Relaxed structures: Ta(110) on TiO2(101) (anatase structure)

The metal film is strained to fit the substrate, and the learned potential PET-MAD placed it. DFT then relaxed the substrate's upper half and the film's two nearest planes, with the rest of the film rigid.

The substrate's slab alone (36 O and 18 Ti atoms), relaxed in r2SCAN+rVV10:
54
Lattice="-4.1556 3.5429 0 -8.0713 -7.0857 0 0 0 29.4032" pbc="T T F"
O -8.068 -5.075 5.5
O -6.762 -1.533 5.5
O -5.457 2.01 5.5
O -9.415 -2.567 6.119
O -3.954 -2.567 6.119
O -2.648 0.976 6.119
Ti -9.578 -4.518 6.312
Ti -8.272 -0.976 6.312
Ti -2.812 -0.976 6.312
O -11.418 -3.841 6.902
O -5.957 -3.841 6.902
O -4.652 -0.298 6.902
Ti -6.956 -5.484 6.95
Ti -5.651 -1.941 6.95
Ti -4.346 1.602 6.95
O -8.734 -4.829 7.853
O -7.429 -1.286 7.853
O -1.968 -1.286 7.853
O -6.627 -5.606 8.957
O -5.321 -2.063 8.957
O -4.016 1.48 8.957
Ti -8.311 -4.986 9.723
Ti -7.006 -1.443 9.723
Ti -5.701 2.1 9.723
O -8.007 -3.086 9.87
O -6.702 0.457 9.87
O -1.241 0.457 9.87
O -10.067 -4.338 10.398
O -8.762 -0.796 10.398
O -3.301 -0.796 10.398
Ti -9.799 -2.425 10.512
Ti -4.338 -2.425 10.512
Ti -3.033 1.117 10.512
O -7.286 -5.363 11.332
O -5.981 -1.82 11.332
O -4.675 1.723 11.332
O -9.335 -2.596 12.423
O -3.874 -2.596 12.423
O -2.569 0.947 12.423
Ti -6.919 -5.498 13.365
O -12.084 -3.595 13.384
O -6.623 -3.595 13.384
Ti -5.614 -1.955 13.365
O -5.318 -0.052 13.384
Ti -4.309 1.588 13.365
Ti -8.464 -2.917 13.938
Ti -7.159 0.626 13.938
Ti -1.698 0.626 13.938
O -8.635 -4.866 14.149
O -7.329 -1.323 14.149
O -1.869 -1.323 14.149
O -9.968 -2.363 14.79
O -4.508 -2.363 14.79
O -3.202 1.18 14.79

The strained film alone (32 Ta atoms), relaxed in r2SCAN+rVV10:
32
Lattice="-4.1556 3.5429 0 -8.0713 -7.0857 0 0 0 29.4032" pbc="T T F"
Ta -8.921 -4.837 16.972
Ta -5.864 -3.951 16.972
Ta -10.999 -3.065 16.972
Ta -7.942 -2.179 16.972
Ta -4.886 -1.294 16.973
Ta -1.829 -0.408 16.972
Ta -6.963 0.478 16.972
Ta -3.907 1.364 16.972
Ta -7.395 -4.396 19.304
Ta -4.339 -3.51 19.304
Ta -9.473 -2.625 19.304
Ta -6.416 -1.739 19.304
Ta -3.36 -0.853 19.304
Ta -0.303 0.032 19.304
Ta -5.437 0.918 19.304
Ta -2.381 1.804 19.304
Ta -8.924 -4.843 21.669
Ta -5.868 -3.958 21.669
Ta -11.002 -3.072 21.669
Ta -7.946 -2.186 21.669
Ta -4.889 -1.301 21.669
Ta -1.832 -0.415 21.669
Ta -6.967 0.471 21.669
Ta -3.91 1.357 21.669
Ta -7.396 -4.401 24
Ta -4.339 -3.515 24
Ta -9.474 -2.629 24
Ta -6.417 -1.743 24
Ta -3.36 -0.858 24
Ta -0.304 0.028 24
Ta -5.438 0.914 24
Ta -2.381 1.8 24
